Relaxed structures from a DFT study of CH3 adsorbed on Mo(110) precovered with 6.2 Br per nm²

They can include metastable forms and reference structures, such as a clean host or a free molecule. Learned potentials proposed many of the starting structures, and made any amorphous part.

A slab (Br7CH3Mo64), relaxed in rev-vdW-DF2 with the first 32 atoms held:
75
Lattice="10.9074 0 0 -3.6358 10.2836 0 0 0 22.5" pbc="T T F"
Mo 0 0 6
Mo 2.727 0 6
Mo 5.454 0 6
Mo 8.181 0 6
Mo -0.909 2.571 6
Mo 1.818 2.571 6
Mo 4.545 2.571 6
Mo 7.272 2.571 6
Mo -1.818 5.142 6
Mo 0.909 5.142 6
Mo 3.636 5.142 6
Mo 6.363 5.142 6
Mo -2.727 7.713 6
Mo 0 7.713 6
Mo 2.727 7.713 6
Mo 5.454 7.713 6
Mo 0.909 1.285 8.226
Mo 3.636 1.285 8.226
Mo 6.363 1.285 8.226
Mo 9.089 1.285 8.226
Mo 0 3.856 8.226
Mo 2.727 3.856 8.226
Mo 5.454 3.856 8.226
Mo 8.181 3.856 8.226
Mo -0.909 6.427 8.226
Mo 1.818 6.427 8.226
Mo 4.545 6.427 8.226
Mo 7.272 6.427 8.226
Mo -1.818 8.998 8.226
Mo 0.909 8.998 8.226
Mo 3.636 8.998 8.226
Mo 6.363 8.998 8.226
Mo 0.898 5.15 10.45
Mo 6.377 5.133 10.449
Mo 8.169 7.721 10.448
Mo -0.896 10.273 10.449
Mo 5.451 0 10.475
Mo 8.164 0.012 10.451
Mo 10.903 0 10.475
Mo -0.895 2.562 10.451
Mo 1.819 2.57 10.475
Mo 4.53 2.581 10.454
Mo 7.271 2.574 10.475
Mo -1.814 5.14 10.474
Mo 3.637 5.142 10.475
Mo 0.003 7.71 10.474
Mo 2.741 7.702 10.451
Mo 5.452 7.717 10.475
Mo 6.314 1.32 12.543
Mo 8.231 3.827 12.548
Mo 2.678 3.891 12.547
Mo -0.956 6.461 12.549
Mo 0.953 8.96 12.548
Mo 0.955 1.245 12.555
Mo 4.598 6.397 12.555
Mo 6.357 9.002 12.562
Mo 3.622 1.272 12.746
Mo 9.093 1.274 12.737
Mo -0.002 3.853 12.739
Mo 5.462 3.874 12.746
Mo 1.821 6.43 12.739
Mo 7.273 6.451 12.73
Mo -1.84 8.99 12.73
Mo 3.648 8.999 12.737
C 7.386 8.275 14.439
Br 7.392 0.558 14.788
Br -0.129 2.008 14.796
Br 3.771 3.118 14.781
Br 7.159 4.565 14.807
Br 0.132 5.691 14.788
Br 3.518 7.165 14.796
Br -0.099 9.724 14.807
H 7.292 7.266 14.899
H -2.605 8.71 14.898
H 6.54 8.868 14.869

A slab (Br7CH3Mo64), relaxed in rev-vdW-DF2 with the first 32 atoms held:
75
Lattice="10.9074 0 0 -3.6358 10.2836 0 0 0 22.5" pbc="T T F"
Mo 0 0 6
Mo 2.727 0 6
Mo 5.454 0 6
Mo 8.181 0 6
Mo -0.909 2.571 6
Mo 1.818 2.571 6
Mo 4.545 2.571 6
Mo 7.272 2.571 6
Mo -1.818 5.142 6
Mo 0.909 5.142 6
Mo 3.636 5.142 6
Mo 6.363 5.142 6
Mo -2.727 7.713 6
Mo 0 7.713 6
Mo 2.727 7.713 6
Mo 5.454 7.713 6
Mo 0.909 1.285 8.226
Mo 3.636 1.285 8.226
Mo 6.363 1.285 8.226
Mo 9.089 1.285 8.226
Mo 0 3.856 8.226
Mo 2.727 3.856 8.226
Mo 5.454 3.856 8.226
Mo 8.181 3.856 8.226
Mo -0.909 6.427 8.226
Mo 1.818 6.427 8.226
Mo 4.545 6.427 8.226
Mo 7.272 6.427 8.226
Mo -1.818 8.998 8.226
Mo 0.909 8.998 8.226
Mo 3.636 8.998 8.226
Mo 6.363 8.998 8.226
Mo -0.894 2.56 10.447
Mo 4.52 2.582 10.43
Mo 3.624 5.159 10.449
Mo 2.744 7.703 10.448
Mo 8.162 7.723 10.449
Mo 0 0.003 10.47
Mo 5.448 -0.001 10.479
Mo 8.169 0.009 10.451
Mo 1.83 2.574 10.484
Mo 7.283 2.562 10.468
Mo -1.818 5.14 10.479
Mo 0.907 5.145 10.473
Mo 6.362 5.136 10.451
Mo 0.002 7.705 10.48
Mo 5.454 7.716 10.472
Mo -0.892 10.267 10.454
Mo 0.941 1.258 12.547
Mo 6.273 1.353 12.538
Mo 0.962 8.955 12.544
Mo 6.316 9.025 12.546
Mo 2.761 3.831 12.601
Mo 8.243 3.826 12.57
Mo 5.481 3.908 12.612
Mo 4.556 6.407 12.552
Mo -0.98 6.463 12.563
Mo 9.08 1.297 12.732
Mo -0.024 3.851 12.741
Mo 1.824 6.4 12.735
Mo 7.275 6.432 12.742
Mo -1.8 9.007 12.738
Mo 3.639 8.999 12.739
Mo 3.624 1.362 12.819
C 3.278 2.73 14.637
H 2.947 3.813 14.713
Br 7.37 0.561 14.76
Br -0.181 1.995 14.791
Br 6.983 4.544 14.774
Br 0.138 5.683 14.781
Br 3.506 7.176 14.807
Br 7.412 8.246 14.781
Br -0.106 9.725 14.789
H 4.256 2.72 15.145
H 2.543 2.197 15.257

A slab (Br7Mo64), relaxed in rev-vdW-DF2 with the first 32 atoms held:
71
Lattice="10.9074 0 0 -3.6358 10.2836 0 0 0 22.5" pbc="T T F"
Mo 0 0 6
Mo 2.727 0 6
Mo 5.454 0 6
Mo 8.181 0 6
Mo -0.909 2.571 6
Mo 1.818 2.571 6
Mo 4.545 2.571 6
Mo 7.272 2.571 6
Mo -1.818 5.142 6
Mo 0.909 5.142 6
Mo 3.636 5.142 6
Mo 6.363 5.142 6
Mo -2.727 7.713 6
Mo 0 7.713 6
Mo 2.727 7.713 6
Mo 5.454 7.713 6
Mo 0.909 1.285 8.226
Mo 3.636 1.285 8.226
Mo 6.363 1.285 8.226
Mo 9.089 1.285 8.226
Mo 0 3.856 8.226
Mo 2.727 3.856 8.226
Mo 5.454 3.856 8.226
Mo 8.181 3.856 8.226
Mo -0.909 6.427 8.226
Mo 1.818 6.427 8.226
Mo 4.545 6.427 8.226
Mo 7.272 6.427 8.226
Mo -1.818 8.998 8.226
Mo 0.909 8.998 8.226
Mo 3.636 8.998 8.226
Mo 6.363 8.998 8.226
Mo 8.167 7.723 10.409
Mo 5.456 -0.001 10.481
Mo 8.167 0.01 10.471
Mo -0.893 2.561 10.452
Mo 1.816 2.569 10.475
Mo 4.53 2.582 10.451
Mo 7.273 2.569 10.481
Mo -1.808 5.135 10.48
Mo 3.637 5.145 10.475
Mo 6.374 5.142 10.45
Mo 0.897 5.151 10.453
Mo 0.01 7.706 10.48
Mo 2.742 7.701 10.452
Mo 5.45 7.728 10.471
Mo -0.905 10.273 10.45
Mo 7.256 10.282 10.471
Mo 2.684 3.887 12.547
Mo -0.998 6.49 12.54
Mo 0.932 1.249 12.562
Mo 6.304 1.327 12.571
Mo 8.228 3.805 12.57
Mo 4.587 6.417 12.562
Mo 6.434 8.947 12.562
Mo 0.973 8.971 12.57
Mo 3.632 1.275 12.739
Mo 9.083 1.29 12.742
Mo -0.005 3.852 12.738
Mo 5.462 3.864 12.738
Mo 1.821 6.433 12.738
Mo 7.234 6.423 12.659
Mo -1.827 9.036 12.659
Mo 3.63 9.003 12.742
Br 7.415 0.542 14.784
Br -0.128 2.027 14.802
Br 3.804 3.094 14.768
Br 7.14 4.771 14.773
Br 0.124 5.697 14.753
Br 3.5 7.157 14.802
Br -0.3 9.673 14.773
